Relaxed structures from a DFT study of a free-standing 1.19 nm diameter [10-10] nanowire of WC (P-6m2); 54 atoms per repeat

They can include metastable forms, forms that only their symmetry keeps from distorting, and reference structures, such as a clean host or a free molecule. Many lattices were held, and may come from another functional.

A wire (27 C and 27 W atoms), relaxed in PBEsol:
54
Lattice="5.0513 0 0 0 23 0 0 -11.5 19.9186" pbc="T F F"
W 2.377 4.839 5.173
C 0.999 6.315 5.235
W 2.378 7.808 5.205
C 1.056 3.361 5.279
C 0.985 9.209 5.39
W 5.027 2.17 6.438
W 5.041 4.901 6.491
C 3.376 6.282 6.501
W 5.03 7.686 6.516
C 3.405 3.502 6.558
C 3.4 9.137 6.607
W 5.046 10.423 6.662
C 0.877 0.909 7.652
W 2.508 2.015 7.913
C 0.821 3.451 7.942
W 2.517 4.85 7.945
C 0.825 6.268 7.952
W 2.527 7.665 7.958
C 0.846 9.094 7.986
W 2.566 10.438 8.021
W 5.046 1.956 9.347
C 3.292 0.893 9.354
C 3.34 3.446 9.402
W 5.028 4.826 9.394
C 3.36 6.254 9.392
W 5.043 7.658 9.383
C 3.362 9.089 9.403
W 0.007 10.438 9.41
C 0.811 3.454 10.828
W 2.497 4.833 10.827
C 0.83 6.249 10.814
W 2.526 7.658 10.812
C 0.866 9.076 10.815
C 0.764 0.905 10.897
W 2.521 1.962 10.893
W 2.595 10.427 10.852
W 5.046 7.657 12.224
C 3.433 9.085 12.186
W 0.06 10.372 12.178
W 5.031 2.04 12.327
C 3.344 3.472 12.287
W 5.033 4.861 12.271
C 3.332 6.301 12.257
C 3.392 0.945 12.594
C 0.884 3.541 13.649
W 2.502 4.95 13.733
C 0.824 6.32 13.728
W 2.557 7.764 13.671
C 0.719 9.098 13.716
W 2.488 2.218 13.806
W 4.976 7.743 14.935
C 3.547 3.443 14.953
C 3.454 6.377 14.977
W 4.894 4.866 15.064

A wire (27 C and 27 W atoms), relaxed in r2SCAN:
54
Lattice="5.0513 0 0 0 23 0 0 -11.5 19.9186" pbc="T F F"
W 2.358 4.809 5.146
C 1.027 3.346 5.219
C 1.014 6.318 5.202
W 2.362 7.843 5.171
C 0.96 9.213 5.336
W 5.023 2.158 6.417
C 3.405 3.5 6.535
W 5.043 4.9 6.467
C 3.385 6.286 6.468
W 5.032 7.695 6.493
C 3.41 9.145 6.589
W 0.008 10.446 6.657
C 0.889 0.895 7.61
W 2.517 1.99 7.907
C 0.819 3.444 7.928
W 2.522 4.844 7.928
C 0.828 6.272 7.937
W 2.535 7.673 7.941
C 0.85 9.108 7.974
W 2.588 10.457 8
W 0.001 1.938 9.343
C 3.295 0.875 9.355
C 3.344 3.443 9.401
W 5.032 4.824 9.39
C 3.362 6.256 9.386
W 5.048 7.665 9.38
C 3.362 9.103 9.398
W 0.014 10.457 9.406
C 0.813 3.451 10.832
W 2.5 4.831 10.833
C 0.83 6.251 10.821
W 2.528 7.664 10.815
C 0.867 9.088 10.824
C 0.767 0.889 10.898
W 2.529 1.944 10.9
W 2.615 10.448 10.864
W 5.047 7.664 12.239
C 3.431 9.097 12.199
W 0.064 10.383 12.19
W 5.035 2.017 12.335
C 3.34 3.465 12.304
W 5.035 4.854 12.288
C 3.329 6.305 12.273
C 3.401 0.932 12.636
C 0.878 3.538 13.678
W 2.561 7.773 13.696
W 2.482 2.21 13.831
W 2.501 4.949 13.757
C 0.82 6.324 13.762
C 0.709 9.114 13.76
C 3.517 3.431 15.011
C 3.442 6.382 15.012
W 4.961 7.753 14.964
W 4.875 4.841 15.094

A wire (27 C and 27 W atoms, net moment 1.8 μB), relaxed in r2SCAN:
54
Lattice="5.0513 0 0 0 23 0 0 -11.5 19.9186" pbc="T F F"
W 2.352 4.805 5.147
C 1.021 3.344 5.219
C 1.007 6.32 5.199
W 2.382 7.826 5.172
C 1.001 9.237 5.358
W 5.018 2.158 6.417
C 3.404 3.5 6.536
W 5.04 4.9 6.466
C 3.381 6.286 6.47
W 5.039 7.695 6.49
C 3.399 9.146 6.575
W 5.046 10.439 6.639
C 0.888 0.895 7.61
W 2.517 1.988 7.909
C 0.819 3.446 7.927
W 2.522 4.843 7.929
C 0.827 6.273 7.936
W 2.536 7.674 7.942
C 0.848 9.109 7.971
W 2.569 10.461 8.007
W 0.003 1.939 9.344
C 3.293 0.873 9.355
C 3.345 3.443 9.401
W 5.033 4.825 9.39
C 3.362 6.258 9.386
W 5.047 7.665 9.379
C 3.365 9.106 9.397
W 0.022 10.455 9.405
C 0.815 3.452 10.83
W 2.501 4.831 10.834
C 0.83 6.251 10.821
W 2.529 7.665 10.814
C 0.867 9.09 10.825
C 0.766 0.886 10.898
W 2.528 1.944 10.897
W 2.624 10.448 10.864
W 5.049 7.665 12.24
C 3.434 9.095 12.197
W 0.064 10.386 12.187
W 5.033 2.015 12.333
C 3.338 3.465 12.305
W 5.034 4.855 12.288
C 3.328 6.307 12.274
C 3.399 0.935 12.637
C 0.872 3.539 13.681
W 2.565 7.775 13.695
W 2.478 2.212 13.833
W 2.5 4.949 13.76
C 0.822 6.325 13.762
C 0.709 9.115 13.762
C 3.509 3.421 15.023
C 3.446 6.382 15.009
W 4.968 7.752 14.964
W 4.87 4.833 15.091
